Relaxed structures from a DFT study of B on Ga's site at the I1 stacking fault on (0001) in GaN (P63mc)

They can include metastable forms and reference structures, such as a clean host or a free molecule. Learned potentials proposed many of the starting structures, and made any amorphous part.

A guest at one site (BGa107N108), relaxed in r2SCAN:
216
Lattice="9.551 -5.5143 0 0 11.0286 0 -1.5918 0.9191 23.3344" pbc="T T T"
N 4.775 -2.755 1.94
N 7.962 -2.759 1.94
N 3.183 0.019 1.894
N 6.369 -0.002 1.941
N 1.608 2.747 1.895
N 4.759 2.747 1.895
N 7.956 2.755 1.94
N 0.002 5.512 1.94
N 3.183 5.517 1.941
N 6.365 5.512 1.94
N 1.592 8.274 1.94
N -0.003 11.027 1.941
Ga 6.367 -3.677 2.58
Ga 1.599 -0.912 2.564
Ga 4.768 -0.912 2.564
Ga 7.961 -0.92 2.581
Ga 0.01 1.84 2.564
Ga 3.183 1.838 2.576
Ga 6.357 1.84 2.564
Ga 1.595 4.585 2.564
Ga 4.772 4.585 2.564
Ga 7.957 4.594 2.581
Ga 0 7.352 2.58
Ga 3.183 7.354 2.581
N 6.367 -3.677 4.534
N 1.596 -0.917 4.523
N 4.771 -0.917 4.523
N 7.958 -0.919 4.534
N 0.004 1.84 4.523
N 3.184 1.838 4.528
N 6.363 1.84 4.523
N 1.592 4.59 4.523
N 4.775 4.59 4.523
N 7.959 4.595 4.534
N 0 7.352 4.534
N 3.183 7.352 4.534
Ga 4.775 -2.755 5.171
Ga 7.961 -2.758 5.171
Ga 0.002 0.001 5.168
Ga 3.183 0 5.174
Ga 6.364 0.001 5.168
Ga 1.592 2.756 5.173
Ga 4.775 2.757 5.174
Ga 7.957 2.756 5.171
Ga 0.002 5.513 5.171
Ga 3.184 5.511 5.168
Ga 6.365 5.512 5.171
Ga 1.592 8.274 5.171
N 4.775 -2.756 7.127
N 7.96 -2.758 7.127
N 0 0 7.125
N 3.184 0 7.129
N 6.366 0 7.125
N 1.592 2.756 7.128
N 4.775 2.757 7.129
N 7.958 2.756 7.127
N 0.001 5.514 7.127
N 3.184 5.513 7.125
N 6.366 5.513 7.127
N 1.591 8.273 7.127
Ga 1.591 -0.919 7.771
Ga 4.776 -0.919 7.771
Ga 7.959 -0.919 7.769
Ga 0 1.837 7.77
Ga 3.184 1.838 7.771
Ga 6.367 1.837 7.771
Ga 1.592 4.595 7.77
Ga 4.775 4.595 7.771
Ga 7.958 4.595 7.769
Ga 0 7.353 7.769
Ga 3.183 7.353 7.769
Ga 6.367 7.352 7.769
N 1.592 -0.919 9.727
N 4.777 -0.92 9.727
N 7.959 -0.919 9.726
N -0.001 1.837 9.725
N 3.184 1.837 9.726
N 6.368 1.837 9.727
N 1.592 4.595 9.725
N 4.775 4.595 9.728
N 7.958 4.595 9.726
N 0 7.353 9.726
N 3.183 7.353 9.726
N 6.366 7.351 9.726
Ga 4.775 -2.758 10.369
Ga 7.958 -2.758 10.366
Ga 3.184 -0.001 10.367
Ga 6.368 -0.001 10.371
Ga 1.591 2.757 10.365
Ga 4.776 2.756 10.367
Ga 7.959 2.757 10.369
Ga 0 5.515 10.366
Ga 3.183 5.515 10.367
Ga 6.367 5.514 10.37
Ga 1.592 8.271 10.37
Ga -0.002 11.028 10.367
N 4.775 -2.758 12.328
N 7.958 -2.759 12.323
N 3.185 -0.001 12.324
N 6.367 -0.001 12.33
N 1.591 2.757 12.321
N 4.776 2.755 12.324
N 7.959 2.757 12.328
N 0 5.516 12.323
N 3.183 5.516 12.324
N 6.367 5.514 12.33
N 1.592 8.271 12.33
N -0.002 11.028 12.324
Ga 7.96 -4.595 12.974
Ga 3.184 -1.837 12.974
Ga 6.368 -1.84 12.974
Ga 1.591 0.917 12.964
Ga 4.774 0.919 12.975
Ga 7.961 0.918 12.974
Ga -0.002 3.677 12.963
Ga 3.185 3.677 12.964
Ga 6.366 3.674 12.974
Ga 1.591 6.432 12.974
Ga 4.773 6.433 12.974
Ga -0.001 9.192 12.974
N 7.962 -4.594 14.933
N 3.184 -1.834 14.931
N 6.371 -1.842 14.931
N 1.591 0.918 14.915
N 4.772 0.921 14.933
N 7.963 0.917 14.931
N -0.001 3.676 14.914
N 3.184 3.676 14.915
N 6.363 3.673 14.931
N 1.591 6.429 14.933
N 4.771 6.431 14.931
N -0.001 9.195 14.931
Ga 1.591 2.757 15.544
Ga 4.775 -2.758 15.57
Ga 7.969 -2.753 15.577
Ga 0.008 0.006 15.577
Ga 3.175 0.006 15.577
Ga 6.367 0 15.565
Ga 4.765 2.761 15.577
Ga 7.959 2.757 15.57
Ga 0.001 5.503 15.577
Ga 3.182 5.503 15.577
Ga 6.367 5.514 15.565
Ga 1.591 8.271 15.565
N 4.775 -2.757 17.527
N 7.982 -2.75 17.538
N 0.018 0.016 17.538
N 3.165 0.016 17.538
N 6.368 -0.001 17.518
N 1.591 2.757 17.477
N 4.752 2.764 17.538
N 7.959 2.757 17.527
N 0.005 5.49 17.538
N 3.178 5.49 17.538
N 6.366 5.513 17.518
N 1.591 8.272 17.518
Ga 3.18 -1.827 18.159
Ga 6.378 -1.841 18.159
Ga 4.777 0.918 18.156
Ga 7.967 0.91 18.159
Ga 1.591 0.974 18.206
Ga 0.047 3.648 18.206
Ga 3.136 3.648 18.206
Ga 6.356 3.673 18.159
Ga 1.591 6.435 18.156
Ga 4.767 6.425 18.159
Ga 7.957 6.432 18.156
Ga 0.003 9.201 18.159
N 6.411 -1.854 20.111
N 3.175 -1.793 20.111
N 4.786 0.912 20.102
N 7.994 0.889 20.111
N 6.323 3.66 20.111
N 1.591 6.446 20.102
N 4.74 6.403 20.111
N 7.948 6.427 20.102
N 0.008 9.236 20.111
N 1.591 1.184 20.191
N 0.229 3.543 20.191
N 2.954 3.543 20.191
Ga 4.775 -2.757 20.737
Ga 8.032 -2.774 20.743
Ga 6.379 -0.007 20.743
Ga 0.022 0.071 20.743
Ga 3.161 0.071 20.743
Ga 4.702 2.74 20.743
B 1.592 2.757 20.744
Ga 7.959 2.757 20.737
Ga 0.051 5.459 20.743
Ga 3.132 5.459 20.743
Ga 6.355 5.507 20.743
Ga 1.592 8.285 20.743
N 1.592 2.757 22.416
N 4.775 -2.757 22.686
N 7.964 -2.762 22.687
N -0.002 0.006 22.687
N 3.185 0.006 22.687
N 6.37 -0.002 22.69
N 4.77 2.752 22.687
N 7.959 2.757 22.686
N 0.006 5.512 22.687
N 3.177 5.512 22.687
N 6.364 5.512 22.69
N 1.592 8.275 22.69
Ga 3.183 -1.832 23.322
Ga 6.373 -1.842 23.322
Ga 4.779 0.916 23.327
Ga 1.592 0.957 23.257
Ga 0.033 3.657 23.257
Ga 3.15 3.657 23.257
Ga 6.361 3.673 23.322
Ga -1.586 6.429 23.322
Ga 1.592 6.438 23.327
Ga 4.77 6.429 23.322
Ga 7.955 6.431 23.327
Ga 0 9.197 23.322

A guest at one site (BGa107N108), relaxed in r2SCAN:
216
Lattice="9.551 -5.5143 0 0 11.0286 0 -1.5918 0.9191 23.3344" pbc="T T T"
Ga 4.763 -2.751 0
Ga 7.981 -2.829 0.001
B 0 0 0.002
Ga 3.11 0.016 0.001
Ga 1.569 2.685 0.001
Ga 4.787 2.764 0
Ga 8.01 2.812 0.001
Ga 0 5.5 0
Ga 6.44 5.531 0.001
Ga 1.541 8.326 0.001
N 0 0 1.673
N 4.772 -2.755 1.948
N 7.957 -2.764 1.944
N 3.178 0.004 1.944
N 6.367 0 1.944
N 1.593 2.75 1.944
N 4.779 2.759 1.948
N 7.965 2.759 1.944
N 0 5.51 1.948
N 3.183 5.514 1.944
N 6.372 5.519 1.944
N 1.585 8.273 1.944
Ga 1.559 -0.9 2.514
Ga 0 1.8 2.515
Ga 7.992 4.614 2.515
Ga 6.363 -3.674 2.584
Ga 4.769 -0.916 2.579
Ga 7.959 -0.926 2.579
Ga 3.187 1.84 2.584
Ga 6.373 1.841 2.579
Ga 1.591 4.588 2.579
Ga 4.781 4.598 2.579
Ga 0 7.348 2.584
Ga 3.178 7.356 2.579
N 6.365 -3.675 4.533
N 1.575 -0.91 4.486
N 4.773 -0.918 4.532
N 7.959 -0.922 4.532
N 0 1.819 4.487
N 3.186 1.839 4.533
N 6.37 1.839 4.532
N 1.591 4.592 4.532
N 4.778 4.596 4.532
N 7.975 4.604 4.487
N 0 7.349 4.533
N 3.181 7.354 4.532
Ga 4.774 -2.756 5.173
Ga 7.966 -2.765 5.156
Ga 0 0 5.168
Ga 3.173 -0.003 5.156
Ga 6.367 0 5.172
Ga 1.584 2.749 5.156
Ga 4.777 2.758 5.173
Ga 7.962 2.767 5.156
Ga 0 5.512 5.173
Ga 3.183 5.514 5.172
Ga 6.377 5.512 5.156
Ga 1.588 8.281 5.156
N 4.776 -2.758 7.126
N 7.963 -2.76 7.115
N 0 0 7.12
N 3.179 -0.003 7.115
N 6.367 0 7.126
N 1.587 2.754 7.115
N 4.775 2.757 7.126
N 7.959 2.762 7.115
N 0 5.515 7.126
N 3.183 5.514 7.126
N 6.371 5.512 7.115
N 1.592 8.276 7.115
Ga 6.37 -3.678 7.76
Ga 1.591 -0.919 7.766
Ga 4.773 -0.918 7.763
Ga 7.959 -0.922 7.763
Ga 0 1.837 7.766
Ga 3.181 1.836 7.76
Ga 6.369 1.839 7.763
Ga 1.591 4.592 7.763
Ga 4.777 4.596 7.763
Ga 7.96 4.595 7.766
Ga 0 7.355 7.76
Ga 3.181 7.354 7.763
N 6.368 -3.677 9.717
N 1.592 -0.919 9.721
N 4.775 -0.918 9.72
N 7.959 -0.92 9.72
N 0 1.837 9.721
N 3.183 1.837 9.717
N 6.368 1.839 9.72
N 1.591 4.594 9.72
N 4.776 4.596 9.72
N 7.96 4.595 9.721
N 0 7.353 9.717
N 3.182 7.352 9.72
Ga 4.775 -2.757 10.358
Ga 7.959 -2.758 10.361
Ga 0 0 10.362
Ga 3.184 0 10.362
Ga 6.367 0 10.36
Ga 1.592 2.756 10.361
Ga 4.775 2.757 10.359
Ga 7.96 2.757 10.361
Ga 0 5.515 10.359
Ga 3.183 5.514 10.36
Ga 6.367 5.514 10.361
Ga 1.591 8.271 10.362
N 4.775 -2.757 12.317
N 7.959 -2.757 12.318
N 0 -0.001 12.319
N 3.184 -0.001 12.32
N 6.367 0.001 12.319
N 1.592 2.757 12.319
N 4.774 2.756 12.318
N 7.959 2.756 12.319
N 0 5.515 12.318
N 3.183 5.514 12.319
N 6.367 5.514 12.318
N 1.592 8.271 12.32
Ga 7.959 -4.595 12.962
Ga 3.184 -1.839 12.967
Ga 6.366 -1.838 12.963
Ga 1.592 0.919 12.964
Ga 4.775 0.919 12.966
Ga 7.959 0.919 12.967
Ga 0.001 3.677 12.963
Ga 3.184 3.676 12.967
Ga 6.367 3.675 12.963
Ga 1.592 6.433 12.966
Ga 4.774 6.434 12.963
Ga 0 9.189 12.964
N 7.959 -4.595 14.916
N 3.183 -1.838 14.924
N 6.365 -1.838 14.918
N 1.593 0.92 14.919
N 4.775 0.919 14.923
N 7.959 0.919 14.924
N 0.001 3.676 14.918
N 3.184 3.676 14.924
N 6.368 3.674 14.918
N 1.591 6.433 14.923
N 4.774 6.434 14.918
N -0.001 9.189 14.919
Ga 4.777 -2.758 15.566
Ga 7.959 -2.756 15.555
Ga 0.001 -0.001 15.556
Ga 3.182 0.001 15.565
Ga 6.366 -0.002 15.565
Ga 1.59 2.756 15.566
Ga 4.777 2.757 15.565
Ga 7.959 2.758 15.566
Ga 0 5.512 15.565
Ga 3.185 5.516 15.565
Ga 6.366 5.513 15.555
Ga 1.59 8.271 15.565
N 4.779 -2.759 17.525
N 7.959 -2.756 17.506
N 0.001 -0.001 17.507
N 3.18 0.003 17.523
N 6.366 -0.005 17.522
N 1.588 2.755 17.525
N 4.78 2.758 17.523
N 7.959 2.761 17.525
N 0.001 5.509 17.523
N 3.187 5.517 17.522
N 6.366 5.514 17.506
N 1.587 8.273 17.523
Ga 7.959 -4.595 18.136
Ga 3.183 -1.838 18.157
Ga 6.376 -1.845 18.169
Ga 1.582 0.915 18.169
Ga 4.775 0.919 18.162
Ga 7.959 0.919 18.157
Ga -0.009 3.67 18.169
Ga 3.183 3.676 18.157
Ga 6.368 3.687 18.169
Ga 1.592 6.433 18.162
Ga 4.785 6.429 18.169
Ga -0.002 9.201 18.169
N 7.959 -4.595 20.069
N 6.385 -1.855 20.13
N 3.182 -1.838 20.11
N 1.568 0.911 20.13
N 4.775 0.919 20.119
N 7.959 0.918 20.11
N -0.018 3.66 20.13
N 3.184 3.677 20.11
N 6.372 3.7 20.13
N 1.591 6.433 20.119
N 4.798 6.426 20.13
N -0.005 9.214 20.13
Ga 4.774 -2.757 20.748
Ga 1.593 2.758 20.748
Ga 7.959 2.755 20.748
Ga 7.959 -2.812 20.798
Ga -0.048 0.027 20.798
Ga 3.172 0.002 20.751
Ga 6.37 -0.011 20.751
Ga 4.783 2.765 20.751
Ga -0.004 5.503 20.751
Ga 3.195 5.517 20.751
Ga 6.415 5.542 20.798
Ga 1.584 8.28 20.751
N 4.764 -2.751 22.694
N 3.14 0.015 22.703
N 6.375 -0.046 22.703
N 7.959 2.744 22.694
N 1.603 2.763 22.694
N 4.811 2.787 22.703
N -0.009 5.468 22.703
N 3.227 5.53 22.703
N 1.556 8.301 22.703
N 7.959 -3.023 22.783
N -0.23 0.132 22.783
N 6.597 5.647 22.783
Ga 4.775 0.919 23.329
Ga 1.591 6.433 23.329
